Relaxed structures: Fm-3m NdTe(100) on Fm-3m Rh2P(100)

4 cells of NdTe(100) on 5 of Rh2P(100), with [01-1] along [01-3]; the film is strained by −3.0% and −3.0% in the plane and +0.6% along its normal. The learned potential PET-MAD placed the film on the substrate, for up to three pairs of terminations. DFT then relaxed up to 6 Å on each side of the interface, with the rest of the substrate held and the rest of the film rigid, and the same atoms of each slab alone.

The interface (16 Nd, 25 P, 50 Rh and 16 Te atoms), relaxed in r2SCAN+rVV10:
107
Lattice="3.8877 7.7754 0 -7.7754 3.8877 0 0 0 38.4" pbc="T T F"
P -1.943 1.945 6.864
P -5.831 5.833 6.864
P -1.943 5.833 6.864
P 1.945 5.833 6.864
P -1.943 9.72 6.864
Rh -3.886 1.944 8.072
Rh 0.001 1.944 8.072
Rh -5.83 3.889 8.072
Rh -1.942 3.889 8.072
Rh -3.886 5.831 8.072
Rh 0.001 5.831 8.072
Rh -5.83 7.776 8.072
Rh -1.942 7.776 8.072
Rh 1.946 7.776 8.072
Rh -3.886 9.719 8.072
P 0.001 0 9.458
P -3.887 3.888 9.458
P 0.001 3.888 9.458
P -3.887 7.776 9.458
P 0.001 7.776 9.458
Rh 0 1.943 10.82
Rh -5.832 3.887 10.82
Rh -1.944 3.887 10.82
Rh 1.943 3.887 10.82
Rh -3.888 5.83 10.82
Rh 0 5.83 10.82
Rh -1.944 7.774 10.82
Rh 1.943 7.774 10.82
Rh -3.888 9.718 10.82
Rh 0 9.718 10.82
P -1.944 1.944 12.182
P -5.832 5.832 12.182
P -1.944 5.832 12.182
P 1.944 5.832 12.182
P -1.944 9.719 12.182
Rh -3.888 1.944 13.557
Rh 0 1.944 13.557
Rh -5.832 3.888 13.557
Rh -1.944 3.888 13.557
Rh 1.944 3.888 13.557
Rh -3.888 5.832 13.557
Rh 0 5.832 13.557
Rh -1.944 7.775 13.557
Rh 1.944 7.775 13.557
Rh -3.888 9.719 13.557
P -3.901 3.868 14.927
P 0 3.888 14.896
P -3.874 7.796 14.927
P -0.02 7.789 14.927
P -3.868 11.65 14.927
Rh -3.887 5.833 16.207
Rh 1.943 7.776 16.207
Rh -0.017 1.948 16.285
Rh -5.827 3.885 16.345
Rh -1.939 3.905 16.285
Rh 0.018 5.828 16.285
Rh -5.835 7.759 16.285
Rh -1.946 7.779 16.344
Rh -3.884 9.723 16.344
Rh -0.002 9.717 16.345
P -1.924 2.022 17.646
P -1.864 5.813 17.647
P 1.926 5.753 17.646
P -5.908 5.851 17.645
P -1.942 9.718 17.819
Rh -3.887 5.824 18.778
Rh 1.953 7.775 18.778
Rh -0.017 1.883 19.03
Rh -2.002 3.908 19.029
Rh 0.024 5.896 19.03
Rh -5.765 7.754 19.031
Rh -3.851 1.953 19.084
Rh -5.842 3.921 19.083
Rh -1.934 7.739 19.083
Rh -3.921 9.708 19.082
Nd 0.002 3.891 21.116
Nd -3.894 5.844 21.294
Nd 1.935 7.786 21.294
Nd -1.944 9.722 21.325
Te -2.921 2.931 21.462
Te -6.811 4.859 21.464
Te -0.972 6.807 21.464
Te -4.86 8.755 21.465
Te 0 3.896 24.565
Te -3.889 5.837 24.586
Te 1.943 7.781 24.586
Te -1.944 9.727 24.61
Nd -2.912 2.922 24.676
Nd -6.805 4.871 24.677
Nd -0.974 6.807 24.677
Nd -4.863 8.754 24.677
Te -2.908 2.921 27.704
Te -6.796 4.865 27.704
Te -0.964 6.809 27.704
Te -4.852 8.753 27.704
Nd 0.006 3.893 27.962
Nd -3.882 5.837 27.962
Nd 1.949 7.781 27.962
Nd -1.938 9.725 27.962
Nd -2.913 2.924 30.811
Nd -6.8 4.868 30.811
Nd -0.969 6.812 30.811
Nd -4.857 8.756 30.811
Te 0.003 3.896 31.386
Te -3.884 5.84 31.386
Te 1.947 7.783 31.386
Te -1.94 9.727 31.386

The strained slab of Fm-3m NdTe(100) alone (16 Nd and 16 Te atoms), relaxed in r2SCAN+rVV10:
32
Lattice="3.8877 7.7754 0 -7.7754 3.8877 0 0 0 24" pbc="T T F"
Te -2.903 2.924 6.755
Te -6.791 4.867 6.755
Te -0.96 6.811 6.757
Te -4.847 8.755 6.757
Nd 0.012 3.895 7.525
Nd -3.876 5.839 7.525
Nd 1.956 7.784 7.525
Nd -1.931 9.727 7.525
Nd -2.904 2.924 9.999
Nd -6.792 4.867 9.999
Nd -0.96 6.811 10.001
Nd -4.848 8.755 10.001
Te 0.011 3.895 10.64
Te -3.876 5.839 10.64
Te 1.955 7.783 10.64
Te -1.933 9.727 10.639
Te -2.903 2.924 13.521
Te -6.791 4.868 13.521
Te -0.959 6.812 13.521
Te -4.847 8.755 13.521
Nd 0.01 3.896 13.779
Nd -3.877 5.84 13.779
Nd 1.954 7.784 13.779
Nd -1.934 9.728 13.779
Nd -2.908 2.927 16.629
Nd -6.796 4.871 16.629
Nd -0.964 6.815 16.629
Nd -4.852 8.759 16.629
Te 0.008 3.899 17.203
Te -3.88 5.843 17.203
Te 1.952 7.786 17.203
Te -1.936 9.73 17.203

The interface (16 Nd, 25 P, 50 Rh and 16 Te atoms), relaxed in r2SCAN+rVV10:
107
Lattice="3.8877 7.7754 0 -7.7754 3.8877 0 0 0 40.32" pbc="T T F"
Rh -3.884 1.946 7.447
Rh 0.004 1.946 7.447
Rh -5.826 3.89 7.447
Rh -1.939 3.89 7.447
Rh -3.884 5.834 7.447
Rh 0.004 5.834 7.447
Rh -5.826 7.778 7.447
Rh -1.939 7.778 7.447
Rh 1.949 7.778 7.447
Rh -3.884 9.721 7.447
P -7.772 3.892 8.681
P -3.884 3.892 8.681
P 0.004 3.892 8.681
P -3.884 7.779 8.681
P 0.004 7.779 8.681
Rh -3.888 1.944 10.091
Rh 0 1.944 10.091
Rh -5.831 3.888 10.091
Rh -1.943 3.888 10.091
Rh 1.944 3.888 10.091
Rh -3.888 5.832 10.091
Rh 0 5.832 10.091
Rh -1.943 7.775 10.091
Rh 1.944 7.775 10.091
Rh -3.888 9.72 10.091
P -1.944 1.945 11.441
P -5.832 5.832 11.441
P -1.944 5.832 11.441
P 1.944 5.832 11.441
P -1.944 9.72 11.441
Rh -3.888 1.944 12.811
Rh 0 1.944 12.811
Rh -5.832 3.888 12.811
Rh -1.944 3.888 12.811
Rh 1.944 3.888 12.811
Rh -3.888 5.832 12.811
Rh 0 5.832 12.811
Rh -1.944 7.775 12.811
Rh 1.944 7.775 12.811
Rh -3.888 9.719 12.811
P 0 0 14.185
P -3.888 3.888 14.185
P 0 3.888 14.185
P -3.888 7.775 14.185
P 0 7.775 14.185
Rh -1.943 3.883 15.55
Rh -3.893 5.831 15.55
Rh 0.005 5.833 15.55
Rh -1.945 7.78 15.55
Rh -3.888 1.944 15.562
Rh 0 1.942 15.559
Rh -5.833 3.888 15.559
Rh 1.944 3.888 15.562
Rh 1.946 7.775 15.559
Rh -3.888 9.721 15.559
P -1.937 1.93 16.917
P -5.845 5.825 16.916
P -1.944 5.832 16.881
P 1.957 5.838 16.917
P -1.951 9.733 16.917
Rh -3.888 1.944 18.342
Rh -1.915 3.892 18.317
Rh 1.944 3.888 18.342
Rh -3.883 5.803 18.317
Rh -0.004 5.86 18.317
Rh -1.973 7.771 18.317
Rh 0.013 1.953 18.358
Rh -5.823 3.875 18.358
Rh 1.935 7.788 18.358
Rh -3.9 9.711 18.358
P 0 0 19.582
P -3.845 3.888 19.569
P -0.001 3.931 19.57
P -3.888 7.732 19.57
P -0.043 7.775 19.57
Nd -1.947 5.832 20.981
Nd -3.888 1.944 21.638
Nd 1.943 3.888 21.639
Nd -0.001 0 22.437
Te -1.065 2.979 22.776
Te -4.798 4.952 22.775
Te 0.909 6.712 22.775
Te -2.824 8.685 22.775
Te -3.886 1.943 25.945
Nd -0.978 2.926 25.922
Nd -4.847 4.867 25.922
Nd 0.96 6.794 25.922
Te -5.83 7.775 25.944
Nd -2.905 8.734 25.921
Te -3.887 11.661 25.857
Te -1.943 5.83 25.967
Te -0.969 2.914 29.013
Te -4.857 4.858 29.013
Te 0.975 6.802 29.013
Te -2.913 8.745 29.013
Nd -1.943 5.83 29.271
Nd -5.831 7.774 29.271
Nd 0.001 9.717 29.271
Nd -3.887 11.661 29.271
Nd -0.974 2.917 32.12
Nd -4.862 4.861 32.12
Nd 0.97 6.805 32.12
Nd -2.918 8.748 32.12
Te -0.002 0.001 32.695
Te -3.889 1.945 32.695
Te 1.942 3.889 32.695
Te -1.945 5.832 32.695
